Relaxed structures: P63/mmc Co(10-10) on P63/mmc Ru(10-11)

4 cells of Co(10-10) on 3 of Ru(10-11), with [2-423] along [1-10-1]; the film is strained by +1.1% and −1.4% in the plane and +0.1% along its normal. The learned potential PET-MAD placed the film on the substrate, for up to three pairs of terminations. DFT then relaxed up to 6 Å on each side of the interface, with the rest of the substrate held and the rest of the film rigid, and the same atoms of each slab alone.

The interface (Co48Ru36), relaxed in r2SCAN+rVV10:
84
Lattice="-4.0487 -4.8653 0 4.0487 -4.8653 0 0 0 38.4" pbc="T T F"
Ru -2.7 -5.038 7.399
Ru -0.001 -5.038 7.399
Ru 2.698 -5.038 7.399
Ru -1.35 -7.259 7.684
Ru 1.35 -7.259 7.684
Ru 0 -2.393 7.684
Ru -0.002 -8.813 9.356
Ru -1.352 -3.947 9.356
Ru 1.348 -3.947 9.356
Ru -2.7 -6.187 9.66
Ru 0 -6.187 9.66
Ru 2.699 -6.187 9.66
Ru -1.35 -7.674 11.409
Ru 1.349 -7.674 11.409
Ru -0.001 -2.808 11.409
Ru -1.35 -5.054 11.746
Ru 1.349 -5.054 11.746
Ru -0.001 -0.188 11.746
Ru 0.001 -6.55 13.441
Ru -1.35 -1.685 13.439
Ru 1.35 -1.681 13.453
Ru -2.697 -3.927 13.78
Ru -0.001 -3.932 13.775
Ru 2.703 -3.933 13.775
Ru -1.344 -5.407 15.494
Ru 1.352 -5.382 15.468
Ru 0 -0.54 15.493
Ru -0.012 -7.674 15.835
Ru -1.331 -2.81 15.828
Ru 1.354 -2.794 15.874
Ru -2.693 -4.33 17.492
Ru 0.025 -4.302 17.579
Ru 2.681 -4.3 17.587
Ru 1.361 -6.573 17.702
Ru -0.023 -1.667 17.842
Ru -1.318 -6.532 17.855
Co 1.334 -3.001 19.513
Co 1.312 -7.882 19.695
Co -2.724 -5.445 19.712
Co 1.319 -5.357 19.713
Co -0.708 -4.203 20.246
Co -0.668 -6.646 20.31
Co 3.351 -4.208 20.258
Co -0.737 -1.783 20.291
Co 1.326 -1.787 21.734
Co 1.328 -6.632 21.77
Co -2.72 -4.194 21.772
Co 1.327 -4.179 21.75
Co -0.702 -5.407 22.439
Co 3.356 -5.41 22.437
Co -0.695 -2.984 22.449
Co -0.7 -7.85 22.455
Co 1.329 -7.846 23.883
Co -2.72 -5.421 23.867
Co 1.329 -5.406 23.873
Co 1.328 -2.978 23.874
Co -0.692 -6.627 24.589
Co -0.697 -4.197 24.592
Co 3.353 -4.197 24.592
Co -0.699 -1.763 24.588
Co 1.329 -6.629 26.014
Co -2.72 -4.196 26.014
Co 1.329 -4.196 26.014
Co 1.329 -1.763 26.014
Co -0.696 -7.845 26.726
Co -0.696 -5.412 26.726
Co 3.353 -5.412 26.726
Co -0.696 -2.98 26.726
Co 1.329 -7.845 28.152
Co -2.72 -5.412 28.152
Co 1.329 -5.412 28.152
Co 1.329 -2.98 28.152
Co -0.695 -6.629 28.865
Co -0.696 -4.196 28.865
Co 3.353 -4.196 28.865
Co -0.696 -1.763 28.865
Co 1.329 -6.629 30.29
Co -2.72 -4.196 30.29
Co 1.329 -4.196 30.29
Co 1.329 -1.763 30.29
Co -0.696 -7.845 31.003
Co -0.696 -5.412 31.003
Co 3.353 -5.412 31.003
Co -0.696 -2.98 31.003

The strained slab of P63/mmc Co(10-10) alone (Co48), relaxed in r2SCAN+rVV10:
48
Lattice="-4.0487 -4.8653 0 4.0487 -4.8653 0 0 0 25.6" pbc="T T F"
Co 1.331 -7.845 7.156
Co -2.718 -5.412 7.156
Co 1.331 -5.412 7.156
Co 1.331 -2.98 7.156
Co -0.694 -6.628 7.795
Co -0.694 -4.196 7.795
Co 3.355 -4.196 7.795
Co -0.694 -1.763 7.795
Co 1.331 -6.628 9.21
Co -2.718 -4.196 9.21
Co 1.331 -4.196 9.21
Co 1.331 -1.763 9.21
Co -0.694 -7.845 9.948
Co -0.694 -5.412 9.948
Co 3.355 -5.412 9.948
Co -0.694 -2.98 9.948
Co 1.331 -7.845 11.366
Co -2.718 -5.412 11.366
Co 1.331 -5.412 11.366
Co 1.331 -2.98 11.366
Co -0.694 -6.628 12.096
Co -0.694 -4.196 12.096
Co 3.355 -4.196 12.096
Co -0.694 -1.763 12.096
Co 1.331 -6.628 13.513
Co -2.718 -4.196 13.513
Co 1.331 -4.196 13.513
Co 1.331 -1.763 13.513
Co -0.694 -7.845 14.226
Co -0.694 -5.412 14.226
Co 3.355 -5.412 14.226
Co -0.694 -2.98 14.226
Co 1.331 -7.845 15.651
Co -2.718 -5.412 15.651
Co 1.331 -5.412 15.651
Co 1.331 -2.98 15.651
Co -0.694 -6.628 16.364
Co -0.694 -4.196 16.364
Co 3.355 -4.196 16.364
Co -0.694 -1.763 16.364
Co 1.331 -6.628 17.79
Co -2.718 -4.196 17.79
Co 1.331 -4.196 17.79
Co 1.331 -1.763 17.79
Co -0.694 -7.845 18.502
Co -0.694 -5.412 18.502
Co 3.355 -5.412 18.502
Co -0.694 -2.98 18.502
